Relaxed crystal structures

Y3NiHfN5 (R3m), relaxed in r2SCAN:
{"group": "R3m", "cell": {"a": 3.846, "c": 36.69}, "sites": [["Y", "3a", 0, 0, 0], ["Y", "3a", 0, 0, 0.16], ["Y", "3a", 0, 0, 0.4059], ["Ni", "3a", 0, 0, 0.2806], ["Hf", "3a", 0, 0, 0.8965], ["N", "3a", 0, 0, 0.0603], ["N", "3a", 0, 0, 0.0997], ["N", "3a", 0, 0, 0.2295], ["N", "3a", 0, 0, 0.3315], ["N", "3a", 0, 0, 0.8417]]}

Y3NiHfN5 (C2/m), relaxed in r2SCAN:
{"group": "C2/m", "cell": {"a": 21.859, "b": 3.554, "c": 6.639, "beta": 98.73}, "sites": [["Ni", "4i", 0, 0, 0.2456], ["N", "4i", -0.0001, 0.5, 0.2114], ["Hf", "4i", 0.0799, 0.5, 0.0401], ["Y", "4i", 0.0801, 0.5, 0.5402], ["N", "4i", 0.0892, 0, 0.2789], ["N", "4i", 0.0895, 0, 0.8101], ["Y", "4i", 0.1937, 0, 0.3457], ["Y", "4i", 0.1935, 0, 0.8481], ["N", "4i", 0.1897, 0.5, 0.0944], ["N", "4i", 0.1927, 0.5, 0.5973]]}

Y3NiHfN5 (R3m), relaxed in r2SCAN:
{"group": "R3m", "cell": {"a": 3.428, "c": 42.006}, "sites": [["N", "3a", 0, 0, 0], ["Hf", "3a", 0, 0, 0.3539], ["N", "3a", 0, 0, 0.7188], ["Y", "3a", 0, 0, 0.088], ["N", "3a", 0, 0, 0.4525], ["Y", "3a", 0, 0, 0.8224], ["N", "3a", 0, 0, 0.1867], ["Y", "3a", 0, 0, 0.557], ["N", "3a", 0, 0, 0.9162], ["Ni", "3a", 0, 0, 0.9569]]}

Y3NiHfN5 (C2/m), relaxed in r2SCAN:
{"group": "C2/m", "cell": {"a": 21.849, "b": 3.314, "c": 7.12, "beta": 99.55}, "sites": [["N", "2a", 0, 0, 0], ["N", "2c", 0, 0, 0.5], ["Ni", "4i", -0.0001, 0, 0.25], ["Y", "4i", 0.0807, 0.5, 0.043], ["Y", "4i", 0.0803, 0.5, 0.5388], ["N", "4i", 0.097, 0, 0.3001], ["N", "4i", 0.0914, 0, 0.796], ["Hf", "4i", 0.1934, 0, 0.349], ["Y", "4i", 0.1941, 0, 0.8441], ["N", "4i", 0.1966, 0.5, 0.1223], ["N", "4i", 0.1989, 0.5, 0.5801]]}

Y3NiHfN5 (Cm), relaxed in r2SCAN:
{"group": "Cm", "cell": {"a": 11.981, "b": 3.334, "c": 8.802, "beta": 133.97}, "sites": [["Ni", "2a", 0, 0, 0], ["Hf", "2a", 0.0826, 0.5, 0.8246], ["Y", "2a", 0.9248, 0.5, 0.1825], ["Y", "2a", 0.2889, 0.5, 0.3654], ["Y", "2a", 0.7179, 0.5, 0.6469], ["N", "2a", 0.1837, 0, 0.0614], ["N", "2a", 0.8023, 0, 0.9197], ["N", "2a", 0.1147, 0, 0.3042], ["N", "2a", 0.9013, 0, 0.7108], ["N", "2a", 0.5001, 0, 0.5151]]}

Y3NiHfN5 (C2/m), relaxed in r2SCAN:
{"group": "C2/m", "cell": {"a": 11.968, "b": 3.329, "c": 12.785, "beta": 92.46}, "sites": [["Ni", "4i", 0.966, 0, 0.1443], ["Hf", "4i", 0.7949, 0.5, 0.2237], ["Y", "4i", 0.0745, 0.5, 0.3172], ["Y", "4i", 0.1325, 0.5, 0.041], ["Y", "4i", 0.8601, 0, 0.4492], ["N", "4i", 0.9216, 0, 0.2834], ["N", "4i", 0.1241, 0, 0.1826], ["N", "4i", 0.8123, 0, 0.107], ["N", "4i", 0.2264, 0, 0.3839], ["N", "2a", 0, 0, 0], ["N", "2d", 0, 0.5, 0.5]]}

Y3NiHfN5 (C2/m), relaxed in r2SCAN:
{"group": "C2/m", "cell": {"a": 12.322, "b": 3.324, "c": 12.375, "beta": 90.61}, "sites": [["Ni", "4i", 0.2465, 0, 0.2533], ["Y", "4i", 0.0722, 0.5, 0.1427], ["Y", "4i", 0.1459, 0.5, 0.425], ["Y", "4i", 0.3373, 0.5, 0.0824], ["Hf", "4i", 0.4226, 0.5, 0.3404], ["N", "4i", 0.2107, 0, 0.1006], ["N", "4i", 0.2965, 0, 0.3997], ["N", "4i", 0.3981, 0, 0.2224], ["N", "4i", 0.0892, 0, 0.288], ["N", "2a", 0, 0, 0], ["N", "2c", 0, 0, 0.5]]}

Y3NiHfN5 (P-1), relaxed in r2SCAN:
{"group": "P-1", "cell": {"a": 6.23, "b": 6.682, "c": 8.81, "alpha": 90.11, "beta": 132.22, "gamma": 74.35}, "sites": [["Ni", "1a", 0, 0, 0], ["Ni", "1c", 0, 0.5, 0], ["Hf", "2i", 0.1579, 0.2094, 0.8247], ["Y", "2i", 0.1548, 0.7121, 0.8183], ["Y", "2i", 0.571, 0.1085, 0.3577], ["Y", "2i", 0.5705, 0.6043, 0.3593], ["N", "2i", 0.3826, 0.9167, 0.0691], ["N", "2i", 0.3769, 0.3925, 0.0708], ["N", "2i", 0.215, 0.9346, 0.2967], ["N", "2i", 0.2108, 0.4592, 0.2958], ["N", "2i", 0.0071, 0.2468, 0.5194]]}

Y3NiHfN5 (P21/c), relaxed in r2SCAN:
{"group": "P2_1/a", "cell": {"a": 11.993, "b": 6.681, "c": 8.812, "beta": 134.21}, "sites": [["Ni", "4e", 0.754, 0.8745, 0.0032], ["Hf", "4e", 0.829, 0.1235, 0.8248], ["Y", "4e", 0.828, 0.6258, 0.8182], ["Y", "4e", 0.0356, 0.1266, 0.3585], ["Y", "4e", 0.0353, 0.6224, 0.359], ["N", "4e", 0.945, 0.8863, 0.0719], ["N", "4e", 0.9348, 0.3622, 0.0683], ["N", "4e", 0.8586, 0.8641, 0.2979], ["N", "4e", 0.8542, 0.3864, 0.2946], ["N", "4e", 0.7515, 0.1273, 0.5169]]}

Y3NiHfN5 (P-1), relaxed in r2SCAN:
{"group": "P-1", "cell": {"a": 6.221, "b": 6.688, "c": 12.706, "alpha": 89.96, "beta": 92.63, "gamma": 74.69}, "sites": [["Ni", "2i", 0.9286, 0.0225, 0.1456], ["Ni", "2i", 0.9367, 0.5107, 0.1457], ["Hf", "2i", 0.5954, 0.3497, 0.2203], ["Y", "2i", 0.5952, 0.8509, 0.2246], ["Y", "2i", 0.1503, 0.21, 0.3185], ["Y", "2i", 0.1434, 0.7181, 0.3166], ["Y", "2i", 0.2645, 0.1846, 0.0408], ["Y", "2i", 0.2661, 0.6831, 0.0412], ["Hf", "2i", 0.715, 0.0764, 0.4476], ["Y", "2i", 0.7201, 0.5706, 0.4497], ["N", "2i", 0.8466, 0.046, 0.2913], ["N", "2i", 0.8563, 0.5273, 0.2879], ["N", "2i", 0.2331, 0.9418, 0.1865], ["N", "2i", 0.2522, 0.4374, 0.1875], ["N", "2i", 0.6226, 0.1082, 0.1019], ["N", "2i", 0.63, 0.578, 0.104], ["N", "2i", 0.453, 0.8941, 0.4027], ["N", "2i", 0.4772, 0.3663, 0.3907], ["N", "1a", 0, 0, 0], ["N", "1c", 0, 0.5, 0], ["N", "2i", -0.005, 0.2327, 0.5022]]}

Y3NiHfN5 (C2/m), relaxed in r2SCAN:
{"group": "C2/m", "cell": {"a": 12.1, "b": 3.346, "c": 12.661, "beta": 91.91}, "sites": [["Ni", "4i", 0.9633, 0, 0.1466], ["Y", "4i", 0.7954, 0.5, 0.2213], ["Y", "4i", 0.0676, 0.5, 0.3168], ["Y", "4i", 0.1326, 0.5, 0.0404], ["Hf", "4i", 0.8555, 0, 0.446], ["N", "4i", 0.9233, 0, 0.2956], ["N", "4i", 0.1145, 0, 0.1916], ["N", "4i", 0.8126, 0, 0.097], ["N", "4i", 0.2407, 0, 0.4063], ["N", "2a", 0, 0, 0], ["N", "2d", 0, 0.5, 0.5]]}

Y3NiHfN5 (P-1), relaxed in r2SCAN:
{"group": "P-1", "cell": {"a": 7.094, "b": 6.64, "c": 11.06, "alpha": 98.47, "beta": 99.13, "gamma": 89.89}, "sites": [["Ni", "1a", 0, 0, 0], ["Ni", "1d", 0.5, 0, 0], ["Ni", "1c", 0, 0.5, 0], ["Ni", "1e", 0.5, 0.5, 0], ["N", "2i", 0.2532, 0.0349, 0.0161], ["N", "2i", 0.2543, 0.4836, 0.0161], ["Hf", "2i", 0.2898, 0.293, 0.1604], ["Y", "2i", 0.7908, 0.2877, 0.1595], ["Y", "2i", 0.2898, 0.7937, 0.1634], ["Y", "2i", 0.7895, 0.788, 0.1586], ["N", "2i", 0.0448, 0.0517, 0.1887], ["N", "2i", 0.5467, 0.0522, 0.1811], ["N", "2i", 0.0438, 0.5353, 0.1805], ["N", "2i", 0.5465, 0.5362, 0.1832], ["Hf", "2i", 0.093, 0.0975, 0.3866], ["Y", "2i", 0.598, 0.0967, 0.3881], ["Y", "2i", 0.0959, 0.5972, 0.3878], ["Y", "2i", 0.5986, 0.5971, 0.3888], ["N", "2i", 0.3352, 0.3373, 0.3847], ["N", "2i", 0.8601, 0.3347, 0.3883], ["N", "2i", 0.3361, 0.857, 0.389], ["N", "2i", 0.8599, 0.8585, 0.4]]}
